Relaxed structures from a DFT study of interstitial Ir in GaN (P63mc)

They can include metastable forms, forms that only their symmetry keeps from distorting, and reference structures, such as a clean host or a free molecule. Many lattices were held, and may come from another functional. Learned potentials proposed many of the starting structures, and made any amorphous part.

A supercell with the defect (78 Ga, 1 Ir and 78 N atoms, charge +1), relaxed in r2SCAN:
157
Lattice="11.1438 -2.7574 5.1846 -1.592 -8.2721 10.3692 6.3679 -5.5148 -10.3692" pbc="T T T"
N 7.878 -6.419 -8.259
Ga 6.297 -7.388 -7.687
N 4.808 -4.619 -5.852
N 6.353 -7.368 -5.767
N 12.753 -7.365 -5.766
N 9.547 -7.349 -5.836
Ga 6.366 -9.207 -5.163
Ga 9.542 -9.183 -5.186
Ga 4.768 -6.437 -5.163
Ga 7.959 -6.434 -5.177
Ga 11.136 -6.437 -5.186
N 3.184 -3.798 -3.375
N 6.369 -9.201 -3.219
N 9.549 -9.186 -3.234
N 12.723 -9.206 -3.226
N 15.899 -9.202 -3.23
N 4.777 -6.45 -3.222
N 7.96 -6.434 -3.227
N 11.136 -6.436 -3.243
N 6.361 -3.674 -3.216
Ga 4.776 -10.113 -2.595
Ga 7.964 -10.106 -2.593
Ga 11.129 -10.115 -2.594
Ga 14.306 -10.118 -2.581
Ga 6.372 -7.359 -2.596
Ga 9.55 -7.351 -2.59
Ga 12.72 -7.362 -2.619
Ga 15.929 -7.362 -2.603
Ga 4.771 -4.61 -2.604
Ga 7.955 -4.597 -2.585
N 3.179 -2.317 -1.029
N 6.379 -12.75 -0.668
N 12.716 -7.368 -0.679
N 11.136 -4.605 -0.663
N 4.771 -10.088 -0.641
N 7.968 -10.051 -0.638
N 11.145 -10.095 -0.64
N 14.326 -10.11 -0.633
N 3.18 -7.354 -0.641
N 6.381 -7.354 -0.645
N 9.561 -7.339 -0.638
N 4.81 -4.643 -0.646
N 7.967 -4.599 -0.634
Ga 14.332 -6.49 -0.105
Ga 4.745 -11.896 0.01
Ga 11.185 -11.899 0.021
Ga 14.336 -11.944 0.006
Ga 6.366 -9.169 0.001
Ga 9.566 -9.161 0.008
Ga 12.739 -9.184 -0.003
Ga 4.793 -6.465 -0.006
Ga 7.966 -6.436 0
Ga 11.153 -6.43 -0.006
Ga 3.18 -3.859 0.027
Ga 6.379 -3.699 0.009
Ga 9.561 -3.686 -0.002
Ga 7.966 -11.809 0.098
Ga 1.18 -0.829 0.263
N 4.781 -11.943 1.948
N 3.186 -9.188 1.949
N 12.729 -9.209 1.947
N 1.593 -6.425 1.943
N 4.78 -6.428 1.945
N 3.179 -3.667 1.948
N 14.327 -11.955 1.956
N 7.961 -11.926 2.013
N 11.145 -11.95 1.964
N 6.37 -9.185 1.951
N 9.554 -9.187 1.96
N 7.962 -6.439 1.952
N 11.15 -6.432 1.953
N 6.367 -3.674 1.961
N 9.547 -3.681 1.955
N 9.629 -14.694 2.113
Ga 12.741 -12.869 2.604
Ga 4.781 -10.101 2.584
Ga 7.959 -10.073 2.628
Ga 11.142 -10.106 2.6
Ga 14.325 -10.115 2.591
Ga 12.738 -7.369 2.574
Ga 3.185 -7.343 2.571
Ga 6.367 -7.348 2.593
Ga 9.557 -7.345 2.594
Ga 1.582 -4.59 2.596
Ga 4.774 -4.593 2.596
Ga 7.957 -4.608 2.585
Ga 11.149 -4.592 2.579
Ga 3.181 -1.826 2.577
Ga 6.358 -12.825 2.66
Ga 9.56 -12.828 2.661
Ga 6.437 -1.873 2.682
N 1.599 -10.121 4.535
N 4.795 -10.121 4.525
N 11.127 -10.13 4.547
N 6.362 -7.358 4.544
N 9.54 -7.356 4.546
N 12.695 -7.405 4.533
N 3.191 -7.342 4.517
N 1.588 -4.585 4.538
N 4.757 -4.594 4.542
N 7.908 -4.612 4.537
N 11.032 -4.608 4.546
N 14.335 -15.627 4.554
N 6.368 -12.856 4.588
N 9.544 -12.858 4.587
N 12.732 -12.871 4.553
N 7.957 -10.102 4.566
Ga 3.212 -9.182 5.115
Ga 12.744 -14.7 5.206
Ga 11.143 -11.954 5.202
Ga 4.769 -11.944 5.201
Ga 7.953 -11.935 5.214
Ga 14.32 -11.94 5.183
Ga 6.365 -9.188 5.196
Ga 9.55 -9.191 5.191
Ga 12.715 -9.226 5.179
Ga 11.128 -6.456 5.191
Ga 1.605 -6.423 5.155
Ga 4.776 -6.433 5.175
Ga 7.948 -6.446 5.189
Ga 6.339 -3.695 5.203
Ga 9.448 -3.682 5.19
N 12.741 -14.711 7.149
N 11.145 -11.949 7.146
N 3.223 -9.198 7.054
N 6.373 -9.192 7.147
N 9.554 -9.19 7.136
N 1.599 -6.41 7.1
N 4.78 -6.435 7.128
N 7.956 -6.438 7.142
N 11.136 -6.431 7.142
N 7.953 -11.946 7.153
Ga 1.594 -10.206 7.435
Ga 0.021 -7.35 7.718
Ga 3.175 -7.352 7.722
Ga 9.544 -12.874 7.763
Ga 12.739 -12.867 7.767
Ga 4.777 -10.106 7.774
Ga 7.967 -10.11 7.776
Ga 11.147 -10.103 7.762
Ga 6.364 -7.355 7.778
Ga 9.544 -7.359 7.779
Ir 1.594 -8.799 9.573
N 4.892 -10.121 9.74
N 8.012 -10.121 9.726
N 11.162 -10.098 9.707
N 6.369 -7.353 9.738
N 9.551 -7.352 9.731
N 3.182 -7.239 9.706
Ga 11.126 -11.941 10.297
Ga 6.474 -9.19 10.383
Ga 9.582 -9.189 10.363
Ga 3.598 -9.099 10.635
N 11.111 -11.954 12.235
N 6.388 -9.195 12.337
N 9.558 -9.192 12.314
Ga 7.983 -10.119 12.965
